Relaxed surfaces of Ti2Na3PbN12C6 (P-31m)

Miller indices refer to the conventional cell with roughly a = 5.9 Å, c = 10.2 Å. A slab's termination, or an adsorbate's site, needn't be the most stable one. Unless it was free, the lattice is the bulk crystal's, which may come from another functional.

A (11-20) slab (24 C, 48 N, 12 Na, 4 Pb and 8 Ti atoms, net moment 4 μB), relaxed in r2SCAN:
96
Lattice="10.0735 0 0 0.0196 10.2578 0 0 0 26.0191" pbc="T T F"
N 3.265 1.823 7.335
N 3.273 8.502 7.337
N 3.428 5.162 7.44
C 2.096 2.023 7.534
C 2.105 8.3 7.535
N 0.893 8.087 7.75
N 0.884 2.234 7.75
C 2.323 5.161 7.857
Pb 4.633 0.03 8.088
Na 4.869 3.479 8.244
Na 4.873 6.84 8.245
N 1.13 5.16 8.317
Na 9.985 0.033 8.521
Ti 0.133 3.496 8.985
Ti 0.138 6.827 8.984
N 6.446 5.158 9.12
C 7.638 5.161 9.214
N 8.898 5.163 9.287
N 6.433 1.886 9.352
N 6.442 8.43 9.353
C 7.594 2.011 9.582
C 7.604 8.31 9.583
N 8.837 2.154 9.802
N 8.848 8.173 9.803
N 3.489 0.034 10.218
N 3.645 3.371 10.397
N 3.652 6.956 10.397
C 2.314 0.032 10.488
C 2.468 3.291 10.514
C 2.475 7.032 10.513
N 1.207 3.19 10.6
N 1.214 7.13 10.598
N 1.097 0.032 10.798
Na 5.064 1.693 11.404
Na 5.077 8.629 11.405
Ti 10.012 1.765 11.522
Pb 5.178 5.161 11.464
Ti 10.024 8.558 11.522
Na 10.074 5.161 11.725
N 8.916 0.035 12.17
C 7.662 0.033 12.316
N 6.473 0.03 12.453
C 7.729 3.291 12.638
N 6.534 3.362 12.629
N 6.542 6.956 12.628
C 7.737 7.031 12.637
N 8.985 3.2 12.662
N 8.992 7.126 12.662
N 3.559 1.832 13.39
C 2.364 1.902 13.381
N 1.108 1.993 13.357
N 1.121 8.325 13.357
C 2.376 8.42 13.382
N 3.571 8.495 13.391
N 3.62 5.164 13.566
C 2.431 5.16 13.703
N 1.177 5.158 13.849
Na 0.019 0.032 14.294
Ti 0.081 3.428 14.497
Ti 0.089 6.893 14.497
Pb 4.915 0.033 14.555
Na 5.029 3.501 14.615
Na 5.036 6.822 14.614
N 8.996 5.162 15.221
N 8.886 2.004 15.419
N 8.899 8.321 15.421
C 7.625 1.903 15.505
C 7.78 5.161 15.531
C 7.638 8.419 15.506
N 6.449 1.823 15.622
N 6.461 8.495 15.622
N 6.604 5.16 15.801
N 1.256 3.039 16.217
N 1.265 7.278 16.216
C 2.499 3.183 16.437
C 2.508 7.141 16.436
N 1.196 0.03 16.732
N 3.66 3.308 16.667
N 3.67 7.022 16.667
C 2.455 0.033 16.805
N 3.647 0.036 16.899
Ti 9.96 1.698 17.034
Ti 9.974 8.624 17.035
Na 0.109 5.16 17.498
N 8.963 0.033 17.702
Na 5.225 1.714 17.775
Na 5.24 8.611 17.774
Pb 5.46 5.163 17.931
C 7.77 0.033 18.162
N 9.209 2.959 18.269
N 9.22 7.364 18.269
C 7.997 3.17 18.485
C 8.007 7.151 18.484
N 6.665 0.032 18.579
N 6.828 3.371 18.684
N 6.839 6.949 18.682

A (10-10) slab (12 C, 24 N, 6 Na, 2 Pb and 4 Ti atoms, net moment 2 μB), relaxed in r2SCAN:
48
Lattice="5.9348 0 0 -0.0222 10.0735 0 0 0 23.8606" pbc="T T F"
N 1.823 3.489 7.238
N 4.089 6.585 7.238
Na -0.011 5.037 7.312
C 1.597 2.318 7.37
C 4.316 7.755 7.37
N 1.34 1.098 7.521
N 4.573 8.976 7.521
Ti 0 0 8.27
Pb 2.956 5.037 9.006
Na 2.967 0 9.244
N 5.094 3.624 9.182
N 0.819 6.449 9.182
C 5.099 2.452 9.388
C 0.813 7.621 9.388
N 5.113 1.202 9.585
N 0.799 8.872 9.585
N 2.005 3.558 11.02
N 3.908 6.515 11.02
C 1.901 2.373 11.131
Na -0.011 5.037 11.099
C 4.012 7.701 11.131
Ti 0 0 11.21
N 1.794 1.117 11.251
N 4.119 8.956 11.251
N 4.761 1.117 12.609
N 1.152 8.956 12.609
Ti 2.967 0 12.65
C 4.868 2.373 12.73
C 1.045 7.701 12.73
N 4.972 3.558 12.841
Na 2.956 5.037 12.762
N 0.94 6.515 12.841
N 2.146 1.202 14.275
N 3.766 8.872 14.275
C 2.132 2.452 14.473
C 3.781 7.621 14.473
Na 0 0 14.616
N 2.126 3.624 14.679
N 3.786 6.449 14.679
Pb -0.011 5.037 14.855
Ti 2.967 0 15.591
N 4.307 1.098 16.34
N 1.605 8.976 16.34
C 4.564 2.318 16.49
Na 2.956 5.037 16.548
C 1.348 7.755 16.49
N 4.791 3.489 16.623
N 1.122 6.585 16.623

A (2-1-12) slab (30 C, 60 N, 15 Na, 5 Pb and 10 Ti atoms, net moment 5 μB), relaxed in r2SCAN:
120
Lattice="10.2578 0 0 0.0237 11.6672 0 0 0 27.0896" pbc="T T F"
N 3.219 3.918 7.434
N 6.811 3.939 7.437
N 10.144 4.065 7.439
C 10.161 5.097 8.019
Na 3.348 1.789 8.246
Na 6.727 1.804 8.244
Pb 10.173 1.849 8.179
C 3.045 4.832 8.156
C 7.015 4.847 8.157
Na 5.049 7.454 8.499
N 2.847 8.787 8.485
N 7.252 8.792 8.485
N 10.175 6.227 8.589
C 3.026 10.008 8.671
C 7.08 10.016 8.662
N 2.866 5.839 8.94
N 7.222 5.85 8.94
N 3.229 11.178 8.879
N 6.884 11.189 8.863
Ti 1.612 7.406 9.013
Ti 8.481 7.41 9.013
N 10.176 8.647 8.997
C 10.18 9.895 9.186
N 10.185 11.068 9.392
N 1.527 2.322 9.818
N 5.035 2.277 9.838
N 8.55 2.322 9.811
C 5.04 3.332 10.408
C 1.686 3.235 10.589
C 8.397 3.234 10.585
Pb 5.059 11.628 10.763
Na 1.62 0.117 10.877
Na 8.445 0.12 10.874
N 5.045 4.44 10.994
Ti 3.343 5.749 11.023
Ti 6.747 5.753 11.025
N 5.044 7.022 11.002
N 1.877 7.31 10.961
N 8.216 7.312 10.96
Na 10.174 5.676 11.13
N 1.881 4.163 11.397
N 8.21 4.162 11.395
C 5.049 8.181 11.504
C 1.838 8.47 11.461
C 8.263 8.471 11.462
N 1.796 9.576 11.891
N 8.315 9.577 11.892
N 5.055 9.274 11.978
N 3.315 0.719 12.519
N 6.758 0.72 12.521
N 10.163 0.747 12.522
C 10.168 1.82 13.044
C 3.201 1.706 13.183
C 6.88 1.709 13.182
N 3.062 5.719 13.197
N 7.03 5.721 13.194
Ti 1.651 4.231 13.546
Na 5.045 4.229 13.545
Ti 8.439 4.227 13.543
N 10.174 5.49 13.523
Na 3.448 10.062 13.545
Na 6.666 10.063 13.544
Pb 10.186 10.063 13.545
N 10.174 2.968 13.566
N 3.06 2.737 13.896
N 7.029 2.739 13.893
C 3.211 6.749 13.907
C 6.889 6.751 13.907
C 10.18 6.638 14.045
N 3.332 7.738 14.568
N 6.776 7.739 14.57
N 10.186 7.711 14.568
N 5.059 10.851 15.112
N 1.799 10.549 15.197
N 8.318 10.549 15.198
C 5.041 0.277 15.585
C 1.851 11.655 15.627
C 8.276 11.655 15.628
N 1.881 4.296 15.695
N 8.21 4.294 15.692
Na 10.175 2.782 15.96
N 1.875 1.146 16.13
N 8.213 1.147 16.129
N 5.046 1.435 16.087
Ti 3.343 2.705 16.064
Ti 6.748 2.709 16.066
N 5.045 4.018 16.095
Na 1.645 8.338 16.215
Na 8.471 8.341 16.213
Pb 5.055 8.497 16.326
C 1.693 5.224 16.505
C 8.405 5.223 16.5
C 5.05 5.126 16.682
N 1.541 6.135 17.279
N 8.563 6.136 17.271
N 5.055 6.18 17.251
N 10.187 9.057 17.697
C 10.192 10.23 17.904
Ti 1.609 1.048 18.076
Ti 8.478 1.052 18.077
N 2.869 2.608 18.15
N 7.224 2.619 18.15
N 10.195 11.478 18.092
N 3.23 8.936 18.227
N 6.885 8.947 18.211
C 3.034 10.109 18.428
C 7.088 10.117 18.419
N 10.173 2.231 18.5
Na 5.042 1.003 18.591
N 2.862 11.333 18.604
N 7.267 11.338 18.604
Na 3.363 6.654 18.846
Na 6.742 6.668 18.844
C 3.076 3.61 18.933
C 7.045 3.626 18.934
Pb 10.175 6.609 18.911
C 10.187 3.361 19.071
N 10.204 4.393 19.651
N 3.28 4.519 19.653
N 6.871 4.54 19.656
